Relaxed structures: R-3m PtCoO2(01-12) on I-42d AgGaTe2(101)

5 cells of PtCoO2(01-12) on 2 of AgGaTe2(101), with [01-1-1] along [010]; the film is strained by +2.6% and −3.2% in the plane and +0.3% along its normal. The learned potential PET-MAD placed the film on the substrate, for up to three pairs of terminations. DFT then relaxed up to 6 Å on each side of the interface, with the rest of the substrate held and the rest of the film rigid, and the same atoms of each slab alone.

The strained slab of R-3m PtCoO2(01-12) alone (25 Co, 50 O and 25 Pt atoms), relaxed in r2SCAN+rVV10:
100
Lattice="6.3196 0 0 0 13.6224 0 0 0 24" pbc="T T F"
O 0.356 1.5 6.836
O 0.356 4.224 6.836
O 0.356 6.949 6.837
O 0.356 9.673 6.836
O 0.356 12.398 6.837
Co 1.472 0.138 7.337
Co 1.473 2.862 7.337
Co 1.472 5.586 7.336
Co 1.473 8.311 7.337
Co 1.473 11.035 7.337
Pt 4.772 1.5 7.37
Pt 4.772 4.225 7.37
Pt 4.772 6.95 7.37
Pt 4.772 9.674 7.37
Pt 4.772 12.399 7.37
O 2.764 1.5 7.787
O 2.764 4.224 7.787
O 2.764 6.949 7.787
O 2.764 9.673 7.787
O 2.764 12.398 7.787
O 1.103 0.138 9.154
O 1.103 2.862 9.154
O 1.103 5.587 9.154
O 1.103 8.311 9.154
O 1.103 11.036 9.154
Co 2.313 1.5 9.633
Co 2.313 4.225 9.633
Co 2.313 6.949 9.633
Co 2.313 9.674 9.633
Co 2.313 12.398 9.633
Pt 5.472 0.138 9.677
Pt 5.472 2.863 9.677
Pt 5.472 5.587 9.677
Pt 5.472 8.312 9.677
Pt 5.472 11.036 9.677
O 3.517 0.138 10.168
O 3.517 2.862 10.168
O 3.517 5.587 10.168
O 3.517 8.311 10.168
O 3.517 11.036 10.168
O 1.831 1.5 11.482
O 1.831 4.225 11.482
O 1.831 6.949 11.482
O 1.831 9.674 11.482
O 1.831 12.398 11.482
Co 3.034 0.138 12.001
Pt 6.195 1.501 11.999
Co 3.034 2.863 12.001
Pt 6.195 4.225 11.999
Co 3.034 5.587 12.001
Pt 6.195 6.95 11.999
Co 3.034 8.312 12.001
Pt 6.195 9.674 11.999
Co 3.034 11.036 12.001
Pt 6.195 12.399 11.999
O 4.229 1.5 12.522
O 4.229 4.224 12.522
O 4.229 6.949 12.522
O 4.229 9.673 12.522
O 4.229 12.398 12.522
O 2.548 0.137 13.821
O 2.548 2.861 13.821
O 2.548 5.585 13.821
O 2.548 8.31 13.821
O 2.548 11.034 13.821
Pt 0.586 0.137 14.304
Pt 0.586 2.861 14.304
Pt 0.586 5.585 14.304
Pt 0.586 8.31 14.304
Pt 0.586 11.034 14.304
Co 3.739 1.498 14.359
Co 3.739 4.222 14.359
Co 3.739 6.947 14.359
Co 3.739 9.671 14.359
Co 3.739 12.396 14.359
O 4.937 0.136 14.85
O 4.937 2.86 14.85
O 4.937 5.585 14.85
O 4.937 8.309 14.85
O 4.937 11.033 14.85
O 3.281 1.498 16.223
O 3.281 4.223 16.223
O 3.281 6.947 16.223
O 3.281 9.672 16.223
O 3.281 12.396 16.223
Pt 1.283 1.5 16.621
Pt 1.283 4.225 16.621
Pt 1.283 6.949 16.621
Pt 1.283 9.674 16.621
Pt 1.283 12.398 16.621
Co 4.577 0.135 16.659
Co 4.577 2.859 16.659
Co 4.577 5.584 16.659
Co 4.577 8.308 16.659
Co 4.577 11.033 16.659
O 5.7 1.497 17.154
O 5.7 4.221 17.154
O 5.7 6.946 17.154
O 5.7 9.67 17.154
O 5.7 12.395 17.154

The interface (16 Ag, 25 Co, 16 Ga, 50 O, 25 Pt and 32 Te atoms), relaxed in r2SCAN+rVV10:
164
Lattice="6.3196 0 0 0 13.6224 0 0 0 46.08" pbc="T T F"
Te 1.66 1.263 6.643
Te 4.82 8.074 6.643
Te 1.593 5.488 7.583
Te 4.753 12.3 7.583
Ga 2.767 3.211 7.853
Ga 5.927 10.022 7.853
Ga 6.292 0.601 8.511
Ga 3.132 7.412 8.511
Te 4.864 2.736 9.274
Te 1.704 9.548 9.274
Ag 0.142 4.957 9.89
Ag 3.301 11.768 9.89
Te 1.432 0.058 10.65
Te 4.592 6.869 10.65
Ag 3.129 2.126 11.354
Ag 6.289 8.937 11.354
Te 1.58 4.276 12.169
Te 4.74 11.087 12.169
Ga 3.16 6.293 12.769
Ga 0 13.104 12.769
Te 4.852 1.551 13.469
Te 1.692 8.362 13.469
Ga 0 3.62 14.169
Ga 3.16 10.432 14.169
Te 4.74 5.638 14.77
Te 1.58 12.449 14.77
Ag 3.16 0.948 15.569
Ag 0 7.759 15.569
Te 1.468 3.017 16.268
Te 4.628 9.828 16.268
Ag 3.16 5.086 16.968
Ag 0 11.897 16.968
Te 4.74 0.396 17.767
Te 1.58 7.207 17.767
Ga 0 2.414 18.368
Ga 3.16 9.225 18.368
Te 4.852 4.483 19.068
Te 1.692 11.294 19.068
Ga 0 6.552 19.767
Ga 3.16 13.363 19.767
Te 1.58 1.758 20.368
Te 4.74 8.569 20.368
Ag 3.16 3.88 21.167
Ag 0 10.691 21.167
Te 1.468 5.949 21.867
Te 4.628 12.76 21.867
Ag 0 1.207 22.567
Ag 3.16 8.018 22.567
Te 1.597 10.13 23.323
Te 4.739 3.372 23.373
Ga 6.297 5.424 23.991
Ga 3.201 12.118 23.96
Te 1.69 0.605 24.599
Te 4.799 7.407 24.832
Ga 3.042 2.82 25.327
Ga 0.1 9.435 25.41
Te 5.032 11.649 25.789
Te 1.435 4.758 26.117
Ag 0.482 0.028 26.936
Ag 5.013 4.224 27.106
Te 2.001 9.306 27.198
Te 4.059 1.416 27.32
Ag 3.445 6.713 27.288
Ag 2.895 11.972 27.552
O 0.013 2.597 29.13
O 6.278 5.32 29.118
O 6.235 8.003 29.096
O 6.254 10.77 29.094
O 6.298 13.466 29.114
Co 1.088 9.379 29.531
Co 1.116 1.221 29.626
Pt 4.393 2.618 29.64
Co 1.101 3.965 29.623
Pt 4.34 5.33 29.609
Co 1.062 6.689 29.622
Co 1.111 12.083 29.603
Pt 4.339 8.038 29.653
Pt 4.363 10.736 29.685
Pt 4.343 13.441 29.655
O 2.373 2.599 30.093
O 2.349 5.328 30.082
O 2.33 8.037 30.108
O 2.342 10.726 30.12
O 2.357 13.464 30.115
O 0.689 1.222 31.443
O 0.686 3.947 31.431
O 0.674 6.667 31.444
O 0.657 9.391 31.446
O 0.674 12.119 31.454
Co 1.894 2.586 31.932
Pt 5.04 3.944 31.937
Co 1.889 5.314 31.929
Co 1.87 8.039 31.935
Co 1.868 10.745 31.94
Co 1.886 13.474 31.942
Pt 5.054 1.226 31.969
Pt 5.04 6.66 31.963
Pt 5.042 9.387 31.987
Pt 5.047 12.123 31.977
O 3.095 1.222 32.465
O 3.091 3.949 32.458
O 3.085 6.672 32.465
O 3.076 9.391 32.469
O 3.085 12.113 32.47
O 1.399 2.583 33.772
O 1.398 5.306 33.774
O 1.397 8.031 33.782
O 1.397 10.757 33.785
O 1.398 13.482 33.781
Co 2.602 1.221 34.298
Pt 5.762 2.583 34.296
Co 2.602 3.945 34.298
Pt 5.762 5.308 34.296
Co 2.602 6.67 34.298
Pt 5.762 8.032 34.296
Co 2.602 9.394 34.298
Pt 5.762 10.757 34.296
Co 2.602 12.119 34.298
Pt 5.762 13.481 34.296
O 3.797 2.583 34.819
O 3.797 5.307 34.819
O 3.797 8.031 34.819
O 3.797 10.756 34.819
O 3.797 13.48 34.819
O 2.116 1.219 36.118
O 2.116 3.943 36.118
O 2.116 6.668 36.118
O 2.116 9.392 36.118
O 2.116 12.117 36.118
Pt 0.153 1.219 36.601
Pt 0.153 3.943 36.601
Pt 0.153 6.668 36.601
Pt 0.153 9.392 36.601
Pt 0.153 12.117 36.601
Co 3.307 2.58 36.656
Co 3.307 5.305 36.656
Co 3.307 8.029 36.656
Co 3.307 10.754 36.656
Co 3.307 13.478 36.656
O 4.505 1.218 37.147
O 4.505 3.942 37.147
O 4.505 6.667 37.147
O 4.505 9.392 37.147
O 4.505 12.116 37.147
O 2.848 2.581 38.52
O 2.848 5.305 38.52
O 2.848 8.03 38.52
O 2.848 10.754 38.52
O 2.848 13.479 38.52
Pt 0.851 2.583 38.918
Pt 0.851 5.307 38.918
Pt 0.851 8.032 38.918
Pt 0.851 10.756 38.918
Pt 0.851 13.481 38.918
Co 4.144 1.217 38.956
Co 4.144 3.942 38.956
Co 4.144 6.666 38.956
Co 4.144 9.391 38.956
Co 4.144 12.115 38.956
O 5.268 2.579 39.451
O 5.268 5.304 39.451
O 5.268 8.028 39.451
O 5.268 10.753 39.451
O 5.268 13.477 39.451
